Relaxed surfaces of ZnMo2O4 (C2/c)

Miller indices refer to the conventional cell with roughly a = 24.2 Å, b = 5.3 Å, c = 5.8 Å, beta = 108.8°. A slab's termination, or an adsorbate's site, needn't be the most stable one. Unless it was free, the lattice is the bulk crystal's, which may come from another functional.

A (100) slab (16 Mo, 32 O and 8 Zn atoms), relaxed in r2SCAN+U with the first 32 atoms held:
56
Lattice="5.2657 0 0 0 5.8451 0 0 0 35.6214" pbc="T T F"
O 2.141 0.958 11.371
O 3.124 3.88 11.371
O 4.774 0.019 12.805
O 0.492 2.942 12.805
Mo 1.324 0.999 13.312
Mo 3.942 3.922 13.312
O 2.947 2.22 14.082
O 2.318 5.143 14.082
Mo 4.006 0.499 14.788
Mo 1.259 3.422 14.788
O 0.548 1.449 15.299
O 4.718 4.371 15.299
O 3.402 0.508 16.78
O 1.863 3.43 16.78
Zn 1.643 1.362 16.886
Zn 3.623 4.285 16.886
Zn 3.623 0.592 18.735
Zn 1.643 3.514 18.735
O 1.863 1.446 18.842
O 3.402 4.368 18.842
O 4.718 0.505 20.322
O 0.548 3.427 20.322
Mo 1.259 1.454 20.833
Mo 4.006 4.377 20.833
O 2.947 2.656 21.539
O 2.318 5.578 21.539
Mo 3.942 0.954 22.309
Mo 1.324 3.877 22.309
O 0.492 1.934 22.816
O 4.774 4.857 22.816
O 3.124 0.996 24.25
O 2.141 3.918 24.25
O 0.754 0.572 7.356
Zn 0.761 2.465 7.436
O 4.511 3.495 7.356
Zn 4.505 5.388 7.436
O 2.084 2.454 8.889
O 3.181 5.377 8.889
Mo 1.378 0.489 9.379
Mo 3.888 3.412 9.379
O 4.951 1.688 10.086
O 0.315 4.61 10.086
Mo 1.311 2.905 10.865
Mo 3.955 5.828 10.865
Mo 1.311 1.971 24.756
Mo 3.955 4.894 24.756
O 0.315 0.266 25.536
O 4.951 3.188 25.536
Mo 3.888 1.464 26.242
Mo 1.378 4.387 26.242
O 2.084 2.422 26.733
O 3.181 5.344 26.733
Zn 0.761 2.411 28.186
Zn 4.505 5.333 28.186
O 4.511 1.381 28.265
O 0.754 4.304 28.265
